Relaxed structures from a DFT study of AlCpCl adsorbed on Al/Rh-terminated RhAl(110)

They can include metastable forms and reference structures, such as a clean host or a free molecule. Learned potentials proposed many of the starting structures, and made any amorphous part.

A slab (Al33C5ClH5Rh32), relaxed in rev-vdW-DF2 with the first 32 atoms held:
76
Lattice="10.3569 0 0 -3.4523 9.7646 0 0 0 25" pbc="T T F"
Rh 0.863 1.221 6
Al 3.452 1.221 6
Rh 6.042 1.221 6
Al 8.631 1.221 6
Al 0 3.662 6
Rh 2.589 3.662 6
Al 5.178 3.662 6
Rh 7.768 3.662 6
Rh -0.863 6.103 6
Al 1.726 6.103 6
Rh 4.315 6.103 6
Al 6.905 6.103 6
Al -1.726 8.544 6
Rh 0.863 8.544 6
Al 3.452 8.544 6
Rh 6.042 8.544 6
Al 0 0 8.114
Rh 2.589 0 8.114
Al 5.178 0 8.114
Rh 7.768 0 8.114
Rh -0.863 2.441 8.114
Al 1.726 2.441 8.114
Rh 4.315 2.441 8.114
Al 6.905 2.441 8.114
Al -1.726 4.882 8.114
Rh 0.863 4.882 8.114
Al 3.452 4.882 8.114
Rh 6.042 4.882 8.114
Rh -2.589 7.324 8.114
Al 0 7.324 8.114
Rh 2.589 7.324 8.114
Al 5.179 7.324 8.114
Rh 0.868 1.22 10.179
Rh 6.016 1.231 10.206
Al 8.64 1.214 10.244
Rh 2.611 3.648 10.213
Al -0.005 3.652 10.225
Rh 7.749 3.682 10.206
Rh -0.865 6.101 10.18
Al 1.718 6.108 10.244
Rh 4.335 6.087 10.213
Al -1.729 8.546 10.248
Rh 0.864 8.546 10.18
Rh 6.043 8.539 10.179
Al 3.46 8.552 10.226
Al 3.449 1.214 10.266
Al 5.184 3.658 10.274
Al 6.91 6.108 10.267
Rh -0.844 2.456 12.243
Rh 4.308 9.742 12.244
Rh 2.577 0.001 12.258
Al 6.98 2.388 12.339
Rh 0.861 4.902 12.273
Rh 2.569 7.319 12.273
Rh 7.762 7.333 12.258
Al 10.348 0.006 12.432
Al 1.717 2.463 12.413
Rh 4.354 2.45 12.399
Rh 6.045 4.841 12.4
Al -1.687 4.904 12.435
Al 3.464 4.874 12.386
Al -0.024 7.34 12.427
Al 5.155 7.325 12.414
Al 1.718 9.72 12.435
Al 2.007 5.903 14.252
C 5.217 2.721 14.472
C 3.853 3.142 14.508
C 6.074 3.929 14.472
C 5.226 5.078 14.508
C 3.79 4.641 14.669
H 5.566 1.771 14.878
H 3.07 2.511 14.934
H 7.086 3.913 14.878
H 5.562 6.024 14.936
H 3.456 4.877 15.702
Cl 1.297 6.408 16.204

A slab (Al33C5ClH5Rh32), relaxed in rev-vdW-DF2 with the first 32 atoms held:
76
Lattice="10.3569 0 0 -3.4523 9.7646 0 0 0 25" pbc="T T F"
Rh 0.863 1.221 6
Al 3.452 1.221 6
Rh 6.042 1.221 6
Al 8.631 1.221 6
Al 0 3.662 6
Rh 2.589 3.662 6
Al 5.178 3.662 6
Rh 7.768 3.662 6
Rh -0.863 6.103 6
Al 1.726 6.103 6
Rh 4.315 6.103 6
Al 6.905 6.103 6
Al -1.726 8.544 6
Rh 0.863 8.544 6
Al 3.452 8.544 6
Rh 6.042 8.544 6
Al 0 0 8.114
Rh 2.589 0 8.114
Al 5.178 0 8.114
Rh 7.768 0 8.114
Rh -0.863 2.441 8.114
Al 1.726 2.441 8.114
Rh 4.315 2.441 8.114
Al 6.905 2.441 8.114
Al -1.726 4.882 8.114
Rh 0.863 4.882 8.114
Al 3.452 4.882 8.114
Rh 6.042 4.882 8.114
Rh -2.589 7.324 8.114
Al 0 7.324 8.114
Rh 2.589 7.324 8.114
Al 5.179 7.324 8.114
Rh 0.849 1.228 10.188
Al 3.451 1.212 10.243
Rh 6.045 1.22 10.19
Al 8.62 1.208 10.234
Al 0.005 3.669 10.246
Rh 2.58 3.67 10.193
Rh 7.753 3.666 10.198
Rh -0.857 6.105 10.189
Rh 4.339 6.081 10.208
Rh 0.87 8.539 10.184
Al 3.447 8.54 10.25
Rh 6.038 8.547 10.184
Al -1.723 8.556 10.244
Al 5.179 3.655 10.266
Al 1.731 6.109 10.252
Al 6.906 6.109 10.254
Rh 4.312 2.421 12.242
Rh -2.593 7.368 12.241
Rh 7.767 0.012 12.257
Rh -0.869 2.471 12.272
Rh 0.826 4.855 12.325
Rh 6.034 4.893 12.349
Al 8.607 4.929 12.335
Rh 2.588 7.307 12.259
Rh -0.857 9.754 12.251
Al 1.749 2.401 12.419
Al 3.399 4.863 12.428
Al 5.164 7.361 12.382
Al 1.719 9.746 12.437
Al 0.007 0.046 12.486
Al 6.926 2.434 12.476
Al 0.014 7.321 12.467
Al -0.163 3.658 14.314
C 6.33 4.729 14.689
H 5.36 5.239 14.679
C 7.553 5.419 14.934
H 7.685 6.501 14.88
H 5.72 2.618 15.192
C 6.506 3.372 15.161
C 8.481 4.502 15.517
C 7.783 3.246 15.687
Cl 0.998 2.895 15.961
H 8.206 2.348 16.136
H -1.064 4.851 16.166

A slab (Al33C5ClH5Rh32), relaxed in rev-vdW-DF2 with the first 32 atoms held:
76
Lattice="10.3569 0 0 -3.4523 9.7646 0 0 0 25" pbc="T T F"
Rh 0.863 1.221 6
Al 3.452 1.221 6
Rh 6.042 1.221 6
Al 8.631 1.221 6
Al 0 3.662 6
Rh 2.589 3.662 6
Al 5.178 3.662 6
Rh 7.768 3.662 6
Rh -0.863 6.103 6
Al 1.726 6.103 6
Rh 4.315 6.103 6
Al 6.905 6.103 6
Al -1.726 8.544 6
Rh 0.863 8.544 6
Al 3.452 8.544 6
Rh 6.042 8.544 6
Al 0 0 8.114
Rh 2.589 0 8.114
Al 5.178 0 8.114
Rh 7.768 0 8.114
Rh -0.863 2.441 8.114
Al 1.726 2.441 8.114
Rh 4.315 2.441 8.114
Al 6.905 2.441 8.114
Al -1.726 4.882 8.114
Rh 0.863 4.882 8.114
Al 3.452 4.882 8.114
Rh 6.042 4.882 8.114
Rh -2.589 7.324 8.114
Al 0 7.324 8.114
Rh 2.589 7.324 8.114
Al 5.179 7.324 8.114
Rh 0.873 1.208 10.198
Rh 6.046 1.218 10.184
Al 8.623 1.206 10.234
Al 0.006 3.668 10.247
Rh 2.59 3.668 10.189
Al 5.189 3.669 10.245
Rh 7.78 3.651 10.188
Rh -0.852 6.097 10.193
Rh 4.309 6.107 10.184
Al 6.898 6.098 10.243
Al 3.451 8.537 10.25
Rh 6.041 8.547 10.19
Rh 0.836 8.558 10.206
Al 3.459 1.224 10.252
Al 1.731 6.109 10.252
Al -1.732 8.541 10.266
Rh 4.359 2.452 12.242
Rh 7.751 7.313 12.243
Rh 7.781 0.003 12.257
Rh -0.833 2.443 12.272
Al 1.779 2.433 12.334
Rh 0.85 4.837 12.327
Rh 6.031 4.884 12.252
Rh 2.575 7.316 12.259
Rh -0.848 9.761 12.348
Al 8.587 4.89 12.419
Al 0.001 7.267 12.427
Al 5.164 7.31 12.437
Al 1.769 9.762 12.379
Al 10.346 0.017 12.476
Al 6.946 2.462 12.487
Al 3.446 4.894 12.467
Al 0.057 3.498 14.314
C 2.39 0.201 14.681
H -0.251 9.231 14.694
C 2.619 1.59 14.917
H 3.593 2.081 14.869
H -2.841 8.676 15.188
C -2.4 9.672 15.154
C 1.44 2.152 15.496
C 0.497 1.068 15.671
Cl -1.035 4.316 15.98
H 9.866 1.162 16.118
H 1.494 3.034 16.145

A slab (Al33C5ClH5Rh32), relaxed in rev-vdW-DF2 with the first 32 atoms held:
76
Lattice="10.3569 0 0 -3.4523 9.7646 0 0 0 25" pbc="T T F"
Rh 0.863 1.221 6
Al 3.452 1.221 6
Rh 6.042 1.221 6
Al 8.631 1.221 6
Al 0 3.662 6
Rh 2.589 3.662 6
Al 5.178 3.662 6
Rh 7.768 3.662 6
Rh -0.863 6.103 6
Al 1.726 6.103 6
Rh 4.315 6.103 6
Al 6.905 6.103 6
Al -1.726 8.544 6
Rh 0.863 8.544 6
Al 3.452 8.544 6
Rh 6.042 8.544 6
Al 0 0 8.114
Rh 2.589 0 8.114
Al 5.178 0 8.114
Rh 7.768 0 8.114
Rh -0.863 2.441 8.114
Al 1.726 2.441 8.114
Rh 4.315 2.441 8.114
Al 6.905 2.441 8.114
Al -1.726 4.882 8.114
Rh 0.863 4.882 8.114
Al 3.452 4.882 8.114
Rh 6.042 4.882 8.114
Rh -2.589 7.324 8.114
Al 0 7.324 8.114
Rh 2.589 7.324 8.114
Al 5.179 7.324 8.114
Rh 0.884 1.21 10.197
Rh 6.039 1.218 10.181
Al 8.622 1.226 10.245
Al -0.011 3.653 10.232
Rh 2.58 3.663 10.187
Al 5.186 3.656 10.246
Rh 7.768 3.665 10.18
Rh -0.872 6.107 10.202
Al 1.729 6.102 10.246
Rh 4.311 6.113 10.188
Rh 6.058 8.527 10.194
Rh 0.853 8.556 10.212
Al 3.46 8.557 10.236
Al 3.455 1.222 10.271
Al 6.904 6.095 10.267
Al -1.729 8.546 10.28
Rh -0.856 2.466 12.247
Al 10.296 0.049 12.338
Rh 4.331 2.427 12.256
Rh 0.88 4.899 12.303
Rh 6.059 4.873 12.258
Rh 2.582 7.303 12.306
Rh 4.303 9.751 12.252
Al 6.914 2.436 12.432
Al 1.728 2.478 12.427
Al 3.516 4.84 12.355
Rh -2.582 7.334 12.366
Al -0.003 7.322 12.359
Al 5.156 7.313 12.439
Al 1.734 9.746 12.448
Rh -0.887 9.761 12.388
Al -1.709 4.887 12.451
Al 1.776 6.063 14.233
C -2.262 9.122 14.362
H 0.337 0.023 14.563
C -2.371 7.683 14.592
C -0.911 9.54 14.666
H 2.796 0.786 14.983
H 7.057 7.239 14.954
C -1.09 7.282 15.151
C -0.236 8.368 15.194
H -0.872 6.278 15.516
H 0.774 8.38 15.601
Cl 2.061 5.828 16.322

A slab (Al33C5ClH5Rh32), relaxed in rev-vdW-DF2 with the first 32 atoms held:
76
Lattice="10.3569 0 0 -3.4523 9.7646 0 0 0 25" pbc="T T F"
Rh 0.863 1.221 6
Al 3.452 1.221 6
Rh 6.042 1.221 6
Al 8.631 1.221 6
Al 0 3.662 6
Rh 2.589 3.662 6
Al 5.178 3.662 6
Rh 7.768 3.662 6
Rh -0.863 6.103 6
Al 1.726 6.103 6
Rh 4.315 6.103 6
Al 6.905 6.103 6
Al -1.726 8.544 6
Rh 0.863 8.544 6
Al 3.452 8.544 6
Rh 6.042 8.544 6
Al 0 0 8.114
Rh 2.589 0 8.114
Al 5.178 0 8.114
Rh 7.768 0 8.114
Rh -0.863 2.441 8.114
Al 1.726 2.441 8.114
Rh 4.315 2.441 8.114
Al 6.905 2.441 8.114
Al -1.726 4.882 8.114
Rh 0.863 4.882 8.114
Al 3.452 4.882 8.114
Rh 6.042 4.882 8.114
Rh -2.589 7.324 8.114
Al 0 7.324 8.114
Rh 2.589 7.324 8.114
Al 5.179 7.324 8.114
Rh 0.855 1.229 10.193
Rh 6.027 1.224 10.198
Al 8.636 1.228 10.246
Rh 2.613 3.64 10.208
Rh 7.774 3.664 10.189
Rh -0.856 6.097 10.184
Rh 4.312 6.105 10.184
Al 6.909 6.115 10.244
Al -1.727 8.535 10.243
Rh 0.867 8.544 10.189
Al 3.442 8.531 10.234
Rh 6.028 8.552 10.188
Al 3.453 1.214 10.266
Al 0.005 3.668 10.252
Al 5.18 3.668 10.254
Al 1.722 6.098 10.25
Rh 6.039 4.927 12.241
Rh -0.865 9.744 12.242
Rh 7.762 0.029 12.271
Rh 9.457 2.413 12.326
Rh 4.308 2.453 12.349
Al 6.882 2.487 12.335
Rh 0.863 4.866 12.259
Rh -2.583 7.313 12.251
Rh 2.588 7.335 12.257
Al 1.673 2.422 12.429
Al 3.44 4.92 12.383
Al -0.007 7.304 12.437
Al -3.428 9.724 12.419
Al -1.711 4.88 12.467
Al 5.186 7.369 12.486
Al 1.748 9.758 12.475
Al 8.47 1.21 14.316
C 4.619 2.284 14.692
H 3.652 2.799 14.672
C 5.844 2.967 14.946
H 5.983 4.048 14.892
H 3.994 0.175 15.184
C 4.785 0.924 15.16
C 6.764 2.043 15.529
C 6.059 0.789 15.69
Cl 9.64 0.435 15.951
H 3.024 9.651 16.136
H 7.575 2.383 16.184
